Relaxed structures from a DFT study of atomic Cl adsorbed on TiN(111), with a full layer of F in the places of the next N

They can include metastable forms and reference structures, such as a clean host or a free molecule. Learned potentials proposed many of the starting structures, and made any amorphous part.

A slab (ClF12N36O12Ti48), relaxed in r2SCAN+rVV10 with the first 48 atoms held:
109
Lattice="10.3475 0 0 -5.1737 8.9612 0 0 0 26" pbc="T T F"
O 1.725 0 5
O 6.898 0 5
O -0.862 1.494 5
O 4.311 1.494 5
O 1.725 2.987 5
O 6.898 2.987 5
O -0.862 4.481 5
O 4.311 4.481 5
O -3.449 5.974 5
O 1.725 5.974 5
O -0.862 7.468 5
O 4.311 7.468 5
Ti 3.449 0 5.95
Ti 8.623 0 5.95
Ti 0.862 1.494 5.95
Ti 6.036 1.494 5.95
Ti -1.725 2.987 5.95
Ti 3.449 2.987 5.95
Ti 0.862 4.481 5.95
Ti 6.036 4.481 5.95
Ti -1.725 5.974 5.95
Ti 3.449 5.974 5.95
Ti -4.311 7.468 5.95
Ti 0.862 7.468 5.95
N 0 0 7.17
N 5.174 0 7.17
N 2.587 1.494 7.17
N 7.761 1.494 7.17
N 0 2.987 7.17
N 5.174 2.987 7.17
N -2.587 4.481 7.17
N 2.587 4.481 7.17
N 0 5.974 7.17
N 5.174 5.974 7.17
N -2.587 7.468 7.17
N 2.587 7.468 7.17
Ti 1.725 0 8.389
Ti 6.898 0 8.389
Ti -0.862 1.494 8.389
Ti 4.311 1.494 8.389
Ti 1.725 2.987 8.389
Ti 6.898 2.987 8.389
Ti -0.862 4.481 8.389
Ti 4.311 4.481 8.389
Ti -3.449 5.974 8.389
Ti 1.725 5.974 8.389
Ti -0.862 7.468 8.389
Ti 4.311 7.468 8.389
N 8.621 0.001 9.621
N 0.868 1.482 9.613
N 6.04 1.496 9.625
N -1.723 2.998 9.623
N 3.457 2.98 9.611
N 0.866 4.482 9.621
N 6.043 4.484 9.628
N -1.722 5.978 9.626
N 3.448 5.978 9.624
N 0.854 7.468 9.623
N 6.032 7.468 9.629
N -1.723 8.958 9.628
Ti 2.58 1.503 10.848
Ti 0.012 2.968 10.834
Ti 2.571 7.476 10.844
Ti 10.343 0 10.877
Ti 7.77 1.498 10.861
Ti 5.17 2.991 10.854
Ti -2.584 4.508 10.882
Ti 2.603 4.465 10.852
Ti 0.011 5.948 10.862
Ti 5.169 5.971 10.879
Ti -2.601 7.447 10.851
Ti 0.02 8.958 10.871
N 9.49 1.482 12.043
N 1.739 2.97 12.04
N 4.317 4.467 12.044
N 4.314 1.485 12.097
N 6.916 2.974 12.1
N -0.882 4.559 12.109
N -3.425 5.977 12.118
N 1.672 6.036 12.117
N -0.866 7.458 12.059
N 4.322 7.459 12.107
N -3.459 8.945 12.105
N 1.724 8.941 12.082
Ti -1.63 3 13.127
Ti 0.879 4.438 13.137
Ti 3.415 5.926 13.121
Ti 3.42 0.012 13.162
Ti 8.61 0.02 13.161
Ti 0.843 1.522 13.159
Ti 6.054 1.453 13.215
Ti 3.449 3.009 13.156
Ti 6.01 4.473 13.162
Ti -4.265 7.428 13.275
Ti 0.76 7.607 13.336
Ti -1.771 6.17 13.384
F 7.787 4.409 14.339
F 10.296 0.055 14.376
F 2.592 1.504 14.394
F 7.946 1.629 14.376
F 0.033 2.987 14.425
F 5.169 2.973 14.4
F 2.581 4.459 14.403
F 0.111 5.756 14.423
F 4.98 5.838 14.383
F 2.648 7.395 14.357
F -0.901 7.823 14.523
F 6.097 0.204 14.699
Cl -3.193 7.077 15.352

A slab (F12N36O12Ti48), relaxed in r2SCAN+rVV10 with the first 48 atoms held:
108
Lattice="10.3475 0 0 -5.1737 8.9612 0 0 0 26" pbc="T T F"
O 1.725 0 5
O 6.898 0 5
O -0.862 1.494 5
O 4.311 1.494 5
O 1.725 2.987 5
O 6.898 2.987 5
O -0.862 4.481 5
O 4.311 4.481 5
O -3.449 5.974 5
O 1.725 5.974 5
O -0.862 7.468 5
O 4.311 7.468 5
Ti 3.449 0 5.95
Ti 8.623 0 5.95
Ti 0.862 1.494 5.95
Ti 6.036 1.494 5.95
Ti -1.725 2.987 5.95
Ti 3.449 2.987 5.95
Ti 0.862 4.481 5.95
Ti 6.036 4.481 5.95
Ti -1.725 5.974 5.95
Ti 3.449 5.974 5.95
Ti -4.311 7.468 5.95
Ti 0.862 7.468 5.95
N 0 0 7.17
N 5.174 0 7.17
N 2.587 1.494 7.17
N 7.761 1.494 7.17
N 0 2.987 7.17
N 5.174 2.987 7.17
N -2.587 4.481 7.17
N 2.587 4.481 7.17
N 0 5.974 7.17
N 5.174 5.974 7.17
N -2.587 7.468 7.17
N 2.587 7.468 7.17
Ti 1.725 0 8.389
Ti 6.898 0 8.389
Ti -0.862 1.494 8.389
Ti 4.311 1.494 8.389
Ti 1.725 2.987 8.389
Ti 6.898 2.987 8.389
Ti -0.862 4.481 8.389
Ti 4.311 4.481 8.389
Ti -3.449 5.974 8.389
Ti 1.725 5.974 8.389
Ti -0.862 7.468 8.389
Ti 4.311 7.468 8.389
N 3.459 0.006 9.614
N 0.862 1.505 9.614
N 6.037 1.495 9.626
N -1.729 2.994 9.627
N 3.452 2.992 9.621
N 0.863 4.483 9.626
N 6.032 4.485 9.627
N -1.731 5.978 9.618
N 3.455 5.973 9.627
N -4.307 7.476 9.621
N 0.87 7.468 9.627
N 3.456 8.958 9.618
Ti 2.581 1.484 10.842
Ti -0.001 0.014 10.854
Ti 7.767 1.479 10.855
Ti -0.007 2.993 10.866
Ti 5.194 2.988 10.864
Ti 2.577 4.498 10.864
Ti 7.747 4.494 10.863
Ti -0.016 5.973 10.855
Ti 5.195 6.011 10.858
Ti -2.575 7.474 10.855
Ti 2.604 7.463 10.863
Ti 0.008 8.958 10.866
N 4.325 1.5 12.049
N 1.723 3.002 12.048
N 4.309 4.477 12.04
N 1.731 0.011 12.058
N 6.901 0.027 12.109
N -0.829 1.506 12.071
N 6.902 3.002 12.105
N -0.84 4.497 12.109
N 6.847 5.916 12.126
N 1.736 5.985 12.105
N 4.286 7.395 12.126
N -0.868 7.503 12.071
Ti 3.418 2.934 13.136
Ti -1.757 6.02 13.127
Ti -4.296 7.493 13.144
Ti 3.503 8.957 13.127
Ti 3.447 0.064 13.196
Ti 0.919 1.524 13.196
Ti -1.711 2.98 13.159
Ti 0.849 7.477 13.159
Ti 6.003 1.546 13.25
Ti 5.895 4.356 13.346
Ti 0.925 4.478 13.251
Ti 3.411 5.79 13.347
F 0.04 0.031 14.393
F 7.925 1.401 14.371
F -0.02 2.981 14.427
F -2.527 4.553 14.357
F -0.163 6.07 14.369
F -2.58 7.518 14.394
F 2.619 7.556 14.357
F 0.004 8.942 14.427
F 4.112 4.136 14.526
F 5.285 6.168 14.45
F 6.041 2.836 14.714
F 2.021 5.157 14.715

A slab (ClF12N36O12Ti48), relaxed in rev-vdW-DF2 with the first 48 atoms held:
109
Lattice="10.362 0 0 -5.181 8.9737 0 0 0 26.0364" pbc="T T F"
O 1.727 0 5.007
O 6.908 0 5.007
O -0.863 1.496 5.007
O 4.317 1.496 5.007
O 1.727 2.991 5.007
O 6.908 2.991 5.007
O -0.863 4.487 5.007
O 4.317 4.487 5.007
O -3.454 5.982 5.007
O 1.727 5.982 5.007
O -0.863 7.479 5.007
O 4.317 7.479 5.007
Ti 3.454 0 5.958
Ti 8.635 0 5.958
Ti 0.863 1.496 5.958
Ti 6.045 1.496 5.958
Ti -1.727 2.991 5.958
Ti 3.454 2.991 5.958
Ti 0.863 4.487 5.958
Ti 6.045 4.487 5.958
Ti -1.727 5.982 5.958
Ti 3.454 5.982 5.958
Ti -4.317 7.479 5.958
Ti 0.863 7.479 5.958
N 0 0 7.18
N 5.181 0 7.18
N 2.591 1.496 7.18
N 7.772 1.496 7.18
N 0 2.991 7.18
N 5.181 2.991 7.18
N -2.591 4.487 7.18
N 2.591 4.487 7.18
N 0 5.982 7.18
N 5.181 5.982 7.18
N -2.591 7.479 7.18
N 2.591 7.479 7.18
Ti 1.727 0 8.401
Ti 6.908 0 8.401
Ti -0.863 1.496 8.401
Ti 4.317 1.496 8.401
Ti 1.727 2.991 8.401
Ti 6.908 2.991 8.401
Ti -0.863 4.487 8.401
Ti 4.317 4.487 8.401
Ti -3.454 5.982 8.401
Ti 1.727 5.982 8.401
Ti -0.863 7.479 8.401
Ti 4.317 7.479 8.401
N 3.463 0.005 9.634
N 0.863 1.506 9.633
N 6.041 1.498 9.635
N -1.728 2.995 9.64
N 3.455 2.994 9.643
N 0.867 4.485 9.635
N 6.04 4.489 9.639
N -1.734 5.987 9.637
N 3.458 5.981 9.639
N -4.314 7.485 9.632
N 0.867 7.479 9.639
N 3.461 8.97 9.637
Ti 2.582 1.482 10.849
Ti 0.009 0.009 10.874
Ti 5.189 0.002 10.89
Ti 7.766 1.487 10.856
Ti -0.002 2.999 10.89
Ti 5.198 2.991 10.885
Ti 2.581 4.502 10.885
Ti 7.759 4.488 10.882
Ti -0.005 5.974 10.856
Ti 5.198 6.012 10.865
Ti -2.588 7.49 10.874
Ti 2.597 7.468 10.882
N 1.734 0.012 12.065
N 6.915 0.015 12.105
N -0.846 1.505 12.09
N 4.337 1.501 12.102
N 1.722 3.011 12.101
N 6.904 3.014 12.11
N -0.854 4.501 12.105
N 4.319 4.49 12.059
N 6.857 5.928 12.141
N 1.748 5.991 12.11
N 4.295 7.408 12.141
N -0.864 7.498 12.09
Ti -1.757 6.01 13.147
Ti 3.491 8.962 13.147
Ti 3.429 0.044 13.216
Ti 0.914 1.497 13.217
Ti 6.073 1.533 13.237
Ti 3.434 2.957 13.167
Ti 8.631 2.99 13.179
Ti 0.882 4.53 13.237
Ti -4.302 7.504 13.164
Ti 0.864 7.474 13.178
Ti 5.92 4.386 13.349
Ti 3.428 5.824 13.35
F 10.352 0.004 14.419
F 7.943 1.402 14.418
F -0.034 3.015 14.422
F -2.533 4.551 14.407
F -0.167 6.084 14.417
F -2.582 7.472 14.421
F 2.617 7.561 14.406
F 0.037 8.957 14.422
F 4.152 4.201 14.542
F 5.308 6.204 14.489
F 6.007 2.814 14.717
F 2.023 5.115 14.719
Cl 2.62 1.546 15.027

A slab (ClF12N36O12Ti48), relaxed in vdW-DF2 with the first 48 atoms held:
109
Lattice="10.6041 0 0 -5.3021 9.1834 0 0 0 26.6448" pbc="T T F"
O 1.768 0 5.124
O 7.069 0 5.124
O -0.883 1.531 5.124
O 4.418 1.531 5.124
O 1.768 3.061 5.124
O 7.069 3.061 5.124
O -0.883 4.592 5.124
O 4.418 4.592 5.124
O -3.535 6.122 5.124
O 1.768 6.122 5.124
O -0.883 7.653 5.124
O 4.418 7.653 5.124
Ti 3.534 0 6.098
Ti 8.837 0 6.098
Ti 0.883 1.531 6.098
Ti 6.186 1.531 6.098
Ti -1.768 3.061 6.098
Ti 3.534 3.061 6.098
Ti 0.883 4.592 6.098
Ti 6.186 4.592 6.098
Ti -1.768 6.122 6.098
Ti 3.534 6.122 6.098
Ti -4.418 7.653 6.098
Ti 0.883 7.653 6.098
N 0 0 7.348
N 5.302 0 7.348
N 2.651 1.531 7.348
N 7.953 1.531 7.348
N 0 3.061 7.348
N 5.302 3.061 7.348
N -2.651 4.592 7.348
N 2.651 4.592 7.348
N 0 6.122 7.348
N 5.302 6.122 7.348
N -2.651 7.653 7.348
N 2.651 7.653 7.348
Ti 1.768 0 8.597
Ti 7.069 0 8.597
Ti -0.883 1.531 8.597
Ti 4.418 1.531 8.597
Ti 1.768 3.061 8.597
Ti 7.069 3.061 8.597
Ti -0.883 4.592 8.597
Ti 4.418 4.592 8.597
Ti -3.535 6.122 8.597
Ti 1.768 6.122 8.597
Ti -0.883 7.653 8.597
Ti 4.418 7.653 8.597
N 3.546 0.008 9.853
N 0.885 1.544 9.853
N 6.18 1.533 9.858
N -1.77 3.064 9.862
N 3.536 3.063 9.867
N 0.888 4.588 9.858
N 6.179 4.593 9.862
N -1.776 6.126 9.859
N 3.539 6.117 9.862
N -4.414 7.66 9.854
N 0.887 7.652 9.862
N 3.542 9.178 9.859
Ti 0.013 0.018 11.12
Ti 2.64 1.512 11.088
Ti 7.942 1.515 11.089
Ti -0.009 3.07 11.147
Ti 5.323 3.063 11.147
Ti 2.642 4.611 11.146
Ti 7.933 4.592 11.136
Ti -0.008 6.106 11.089
Ti 5.325 6.162 11.114
Ti 2.66 7.636 11.136
Ti -2.643 7.673 11.12
Ti 0.012 9.181 11.147
N 1.77 0.006 12.347
N 4.42 4.596 12.345
N 7.076 0.021 12.389
N -0.86 1.536 12.375
N 4.44 1.533 12.39
N 1.758 3.081 12.389
N 7.07 3.081 12.394
N -0.869 4.608 12.39
N 1.784 6.133 12.395
N 7.02 6.065 12.418
N 4.393 7.582 12.419
N -0.891 7.676 12.375
Ti -1.803 6.148 13.44
Ti 3.574 9.166 13.44
Ti 3.49 0.071 13.539
Ti 0.967 1.529 13.54
Ti 3.505 3.012 13.482
Ti 8.834 3.055 13.476
Ti 0.88 7.648 13.476
Ti -4.41 7.667 13.454
Ti 6.218 1.584 13.555
Ti 0.915 4.645 13.556
Ti 6.039 4.464 13.691
Ti 3.497 5.931 13.692
F 8.128 1.432 14.722
F -0.032 3.085 14.721
F -2.6 4.652 14.704
F -0.173 6.225 14.72
F -2.65 7.646 14.719
F 2.677 7.727 14.704
F 0.036 9.168 14.721
F 5.295 9.181 14.718
F 5.421 6.33 14.793
F 4.233 4.272 14.886
F 6.151 2.871 15.071
F 2.061 5.233 15.072
Cl 2.681 1.582 15.407

A slab (ClF12N36O12Ti48), relaxed in RPBE with the first 48 atoms held:
109
Lattice="10.4686 0 0 -5.2343 9.066 0 0 0 26.3042" pbc="T T F"
O 1.745 0 5.058
O 6.979 0 5.058
O -0.872 1.512 5.058
O 4.361 1.512 5.058
O 1.745 3.022 5.058
O 6.979 3.022 5.058
O -0.872 4.533 5.058
O 4.361 4.533 5.058
O -3.489 6.044 5.058
O 1.745 6.044 5.058
O -0.872 7.555 5.058
O 4.361 7.555 5.058
Ti 3.489 0 6.02
Ti 8.724 0 6.02
Ti 0.872 1.512 6.02
Ti 6.107 1.512 6.02
Ti -1.745 3.022 6.02
Ti 3.489 3.022 6.02
Ti 0.872 4.533 6.02
Ti 6.107 4.533 6.02
Ti -1.745 6.044 6.02
Ti 3.489 6.044 6.02
Ti -4.361 7.555 6.02
Ti 0.872 7.555 6.02
N 0 0 7.254
N 5.234 0 7.254
N 2.617 1.512 7.254
N 7.852 1.512 7.254
N 0 3.022 7.254
N 5.234 3.022 7.254
N -2.617 4.533 7.254
N 2.617 4.533 7.254
N 0 6.044 7.254
N 5.234 6.044 7.254
N -2.617 7.555 7.254
N 2.617 7.555 7.254
Ti 1.745 0 8.487
Ti 6.979 0 8.487
Ti -0.872 1.512 8.487
Ti 4.361 1.512 8.487
Ti 1.745 3.022 8.487
Ti 6.979 3.022 8.487
Ti -0.872 4.533 8.487
Ti 4.361 4.533 8.487
Ti -3.489 6.044 8.487
Ti 1.745 6.044 8.487
Ti -0.872 7.555 8.487
Ti 4.361 7.555 8.487
N 3.499 0.006 9.733
N 0.873 1.522 9.733
N 6.104 1.514 9.734
N -1.746 3.026 9.738
N 3.491 3.025 9.742
N 0.876 4.532 9.735
N 6.103 4.536 9.739
N -1.752 6.049 9.736
N 3.494 6.042 9.739
N -4.358 7.562 9.731
N 0.876 7.556 9.738
N 3.497 9.063 9.736
Ti 0.012 0.011 10.985
Ti 5.243 0.002 11.003
Ti 2.608 1.497 10.958
Ti 7.845 1.502 10.967
Ti -0.003 3.031 11.003
Ti 5.253 3.022 11
Ti 2.607 4.549 11
Ti 7.837 4.535 10.994
Ti -0.005 6.034 10.967
Ti 5.253 6.076 10.977
Ti 2.625 7.544 10.994
Ti -2.614 7.571 10.986
N 1.749 0.009 12.193
N 6.986 0.016 12.234
N -0.851 1.52 12.218
N 4.383 1.517 12.235
N 1.739 3.043 12.234
N 6.979 3.045 12.236
N -0.863 4.548 12.235
N 4.364 4.537 12.187
N 1.765 6.056 12.236
N -0.876 7.578 12.218
N 6.93 5.989 12.269
N 4.338 7.486 12.269
Ti 3.458 0.049 13.347
Ti 0.931 1.51 13.347
Ti 3.469 2.988 13.301
Ti 8.723 3.02 13.306
Ti -1.774 6.072 13.278
Ti -4.352 7.572 13.295
Ti 0.87 7.554 13.305
Ti 3.526 9.056 13.278
Ti 6.137 1.555 13.367
Ti 0.896 4.58 13.368
Ti 5.983 4.422 13.479
Ti 3.455 5.881 13.48
F 10.463 0.006 14.57
F 8.045 1.416 14.574
F -0.034 3.05 14.572
F -2.553 4.598 14.561
F -0.179 6.164 14.573
F 5.369 6.278 14.649
F -2.609 7.554 14.572
F 2.641 7.644 14.561
F 0.041 9.051 14.571
F 4.192 4.24 14.695
F 6.064 2.826 14.872
F 2.032 5.155 14.874
Cl 2.647 1.563 15.195

A slab (F12N36O12Ti48), relaxed in rev-vdW-DF2 with the first 48 atoms held:
108
Lattice="10.362 0 0 -5.181 8.9737 0 0 0 26.0364" pbc="T T F"
O 1.727 0 5.007
O 6.908 0 5.007
O -0.863 1.496 5.007
O 4.317 1.496 5.007
O 1.727 2.991 5.007
O 6.908 2.991 5.007
O -0.863 4.487 5.007
O 4.317 4.487 5.007
O -3.454 5.982 5.007
O 1.727 5.982 5.007
O -0.863 7.479 5.007
O 4.317 7.479 5.007
Ti 3.454 0 5.958
Ti 8.635 0 5.958
Ti 0.863 1.496 5.958
Ti 6.045 1.496 5.958
Ti -1.727 2.991 5.958
Ti 3.454 2.991 5.958
Ti 0.863 4.487 5.958
Ti 6.045 4.487 5.958
Ti -1.727 5.982 5.958
Ti 3.454 5.982 5.958
Ti -4.317 7.479 5.958
Ti 0.863 7.479 5.958
N 0 0 7.18
N 5.181 0 7.18
N 2.591 1.496 7.18
N 7.772 1.496 7.18
N 0 2.991 7.18
N 5.181 2.991 7.18
N -2.591 4.487 7.18
N 2.591 4.487 7.18
N 0 5.982 7.18
N 5.181 5.982 7.18
N -2.591 7.479 7.18
N 2.591 7.479 7.18
Ti 1.727 0 8.401
Ti 6.908 0 8.401
Ti -0.863 1.496 8.401
Ti 4.317 1.496 8.401
Ti 1.727 2.991 8.401
Ti 6.908 2.991 8.401
Ti -0.863 4.487 8.401
Ti 4.317 4.487 8.401
Ti -3.454 5.982 8.401
Ti 1.727 5.982 8.401
Ti -0.863 7.479 8.401
Ti 4.317 7.479 8.401
N 3.459 0.002 9.639
N 8.637 0.004 9.647
N 0.862 1.501 9.639
N 6.045 1.497 9.633
N -1.722 2.993 9.639
N 3.456 2.996 9.647
N 0.864 4.488 9.633
N 6.043 4.492 9.639
N -1.724 5.987 9.647
N 3.459 5.984 9.639
N -4.317 7.479 9.633
N 0.862 7.484 9.639
Ti 5.188 0.013 10.887
Ti 2.585 1.487 10.88
Ti 7.761 1.507 10.884
Ti 0.007 3.004 10.887
Ti 5.196 2.988 10.884
Ti 2.58 4.498 10.884
Ti 7.766 4.478 10.881
Ti 0.015 5.98 10.885
Ti 5.188 5.995 10.887
Ti -2.601 7.489 10.885
Ti 2.585 7.47 10.881
Ti -5.166 8.971 10.884
N 1.727 0 12.06
N 6.901 0.006 12.108
N -0.858 1.505 12.126
N 4.326 1.493 12.108
N 1.72 2.997 12.108
N 6.908 2.991 12.06
N -0.855 4.484 12.108
N 4.323 4.496 12.125
N 1.727 5.983 12.06
N 6.901 5.988 12.108
N -0.858 7.487 12.125
N 4.326 7.475 12.108
Ti 3.406 0.021 13.196
Ti 0.906 1.465 13.196
Ti 6.067 1.535 13.194
Ti 3.445 2.977 13.191
Ti 8.587 3.012 13.196
Ti 0.886 4.526 13.194
Ti 6.087 4.456 13.196
Ti -1.736 5.968 13.191
Ti 3.406 6.003 13.196
Ti 0.905 7.448 13.196
Ti -4.295 7.517 13.194
Ti 3.445 8.959 13.191
F 5.184 0.006 14.402
F 0.003 2.997 14.402
F 5.184 5.988 14.402
F 10.351 0.011 14.464
F 2.6 1.511 14.5
F 7.786 1.492 14.465
F 5.17 3.002 14.464
F -2.581 4.502 14.499
F 2.606 4.483 14.465
F -0.011 5.994 14.464
F -2.575 7.475 14.465
F 2.599 7.494 14.499

A slab (F12N36O12Ti48), relaxed in vdW-DF2 with the first 48 atoms held:
108
Lattice="10.6041 0 0 -5.3021 9.1834 0 0 0 26.6448" pbc="T T F"
O 1.768 0 5.124
O 7.069 0 5.124
O -0.883 1.531 5.124
O 4.418 1.531 5.124
O 1.768 3.061 5.124
O 7.069 3.061 5.124
O -0.883 4.592 5.124
O 4.418 4.592 5.124
O -3.535 6.122 5.124
O 1.768 6.122 5.124
O -0.883 7.653 5.124
O 4.418 7.653 5.124
Ti 3.534 0 6.098
Ti 8.837 0 6.098
Ti 0.883 1.531 6.098
Ti 6.186 1.531 6.098
Ti -1.768 3.061 6.098
Ti 3.534 3.061 6.098
Ti 0.883 4.592 6.098
Ti 6.186 4.592 6.098
Ti -1.768 6.122 6.098
Ti 3.534 6.122 6.098
Ti -4.418 7.653 6.098
Ti 0.883 7.653 6.098
N 0 0 7.348
N 5.302 0 7.348
N 2.651 1.531 7.348
N 7.953 1.531 7.348
N 0 3.061 7.348
N 5.302 3.061 7.348
N -2.651 4.592 7.348
N 2.651 4.592 7.348
N 0 6.122 7.348
N 5.302 6.122 7.348
N -2.651 7.653 7.348
N 2.651 7.653 7.348
Ti 1.768 0 8.597
Ti 7.069 0 8.597
Ti -0.883 1.531 8.597
Ti 4.418 1.531 8.597
Ti 1.768 3.061 8.597
Ti 7.069 3.061 8.597
Ti -0.883 4.592 8.597
Ti 4.418 4.592 8.597
Ti -3.535 6.122 8.597
Ti 1.768 6.122 8.597
Ti -0.883 7.653 8.597
Ti 4.418 7.653 8.597
N 3.538 0.001 9.861
N 8.839 0.004 9.867
N 0.882 1.534 9.861
N 6.186 1.532 9.855
N -1.764 3.062 9.861
N 3.536 3.065 9.867
N 0.884 4.593 9.855
N 6.184 4.596 9.861
N -1.766 6.126 9.867
N 3.538 6.123 9.861
N -4.418 7.654 9.855
N 0.882 7.657 9.861
Ti 5.309 0.011 11.138
Ti 2.646 1.523 11.133
Ti 7.942 1.539 11.137
Ti 0.007 3.072 11.138
Ti 5.315 3.057 11.137
Ti 2.64 4.601 11.137
Ti 7.948 4.584 11.134
Ti 0.013 6.118 11.138
Ti 5.309 6.133 11.138
Ti 2.646 7.645 11.134
Ti -2.662 7.661 11.138
Ti -5.289 9.179 11.137
N 7.064 0.004 12.388
N -0.881 1.536 12.408
N 4.425 1.528 12.388
N 1.762 3.066 12.388
N 7.068 3.059 12.36
N -0.877 4.589 12.388
N 4.421 4.597 12.408
N 1.766 6.12 12.36
N 7.064 6.127 12.388
N -0.881 7.658 12.408
N 4.425 7.65 12.388
N -3.536 9.181 12.36
Ti 3.5 0.019 13.499
Ti 0.918 1.51 13.499
Ti 6.2 1.555 13.498
Ti 3.524 3.043 13.496
Ti 8.802 3.08 13.499
Ti 0.898 4.616 13.498
Ti 6.22 4.572 13.5
Ti -1.778 6.105 13.496
Ti 3.5 6.141 13.499
Ti 0.918 7.633 13.499
Ti -4.404 7.677 13.498
Ti 3.523 9.166 13.496
F 5.303 0.003 14.726
F 0.002 3.064 14.726
F 5.304 6.125 14.727
F 10.596 0.008 14.768
F 2.657 1.54 14.805
F 7.963 1.527 14.769
F 5.294 3.069 14.768
F -2.645 4.601 14.805
F 2.662 4.589 14.769
F -0.008 6.13 14.768
F -2.64 7.65 14.769
F 2.656 7.662 14.805

A slab (F12N36O12Ti48), relaxed in RPBE with the first 48 atoms held:
108
Lattice="10.4686 0 0 -5.2343 9.066 0 0 0 26.3042" pbc="T T F"
O 1.745 0 5.058
O 6.979 0 5.058
O -0.872 1.512 5.058
O 4.361 1.512 5.058
O 1.745 3.022 5.058
O 6.979 3.022 5.058
O -0.872 4.533 5.058
O 4.361 4.533 5.058
O -3.489 6.044 5.058
O 1.745 6.044 5.058
O -0.872 7.555 5.058
O 4.361 7.555 5.058
Ti 3.489 0 6.02
Ti 8.724 0 6.02
Ti 0.872 1.512 6.02
Ti 6.107 1.512 6.02
Ti -1.745 3.022 6.02
Ti 3.489 3.022 6.02
Ti 0.872 4.533 6.02
Ti 6.107 4.533 6.02
Ti -1.745 6.044 6.02
Ti 3.489 6.044 6.02
Ti -4.361 7.555 6.02
Ti 0.872 7.555 6.02
N 0 0 7.254
N 5.234 0 7.254
N 2.617 1.512 7.254
N 7.852 1.512 7.254
N 0 3.022 7.254
N 5.234 3.022 7.254
N -2.617 4.533 7.254
N 2.617 4.533 7.254
N 0 6.044 7.254
N 5.234 6.044 7.254
N -2.617 7.555 7.254
N 2.617 7.555 7.254
Ti 1.745 0 8.487
Ti 6.979 0 8.487
Ti -0.872 1.512 8.487
Ti 4.361 1.512 8.487
Ti 1.745 3.022 8.487
Ti 6.979 3.022 8.487
Ti -0.872 4.533 8.487
Ti 4.361 4.533 8.487
Ti -3.489 6.044 8.487
Ti 1.745 6.044 8.487
Ti -0.872 7.555 8.487
Ti 4.361 7.555 8.487
N 3.494 0.001 9.737
N 8.726 0.004 9.744
N 0.871 1.516 9.737
N 6.107 1.512 9.733
N -1.74 3.023 9.738
N 3.492 3.026 9.744
N 0.873 4.534 9.733
N 6.105 4.538 9.737
N -1.743 6.048 9.744
N 3.494 6.045 9.738
N -4.362 7.556 9.733
N 0.871 7.56 9.737
Ti 5.24 0.01 10.998
Ti 2.612 1.502 10.994
Ti 7.841 1.52 10.997
Ti 0.006 3.032 10.998
Ti 5.247 3.018 10.997
Ti 2.607 4.542 10.997
Ti 7.846 4.524 10.995
Ti 0.013 6.04 10.998
Ti 5.24 6.054 10.998
Ti 2.612 7.546 10.995
Ti -2.627 7.564 10.998
Ti -5.221 9.062 10.997
N 6.972 0.004 12.235
N 4.369 1.507 12.236
N 1.738 3.026 12.235
N 6.978 3.021 12.197
N -0.865 4.529 12.236
N 1.744 6.043 12.197
N 6.972 6.048 12.235
N 4.369 7.551 12.236
N -3.49 9.065 12.197
N -0.869 1.518 12.252
N 4.366 4.54 12.252
N -0.869 7.562 12.252
Ti 3.45 0.017 13.322
Ti 0.907 1.486 13.322
Ti 6.124 1.541 13.32
Ti 3.481 3.008 13.318
Ti 8.685 3.039 13.322
Ti 6.141 4.508 13.322
Ti 0.89 4.562 13.321
Ti -1.754 6.03 13.318
Ti 3.45 6.061 13.322
Ti 0.907 7.53 13.322
Ti -4.344 7.585 13.321
Ti 3.48 9.052 13.318
F 5.237 0.005 14.568
F 10.462 0.008 14.616
F 2.623 1.521 14.647
F 7.861 1.509 14.617
F 0.003 3.026 14.568
F 5.227 3.03 14.616
F -2.611 4.543 14.646
F 2.628 4.531 14.617
F 5.237 6.048 14.568
F -0.006 6.052 14.616
F -2.606 7.554 14.617
F 2.623 7.566 14.646
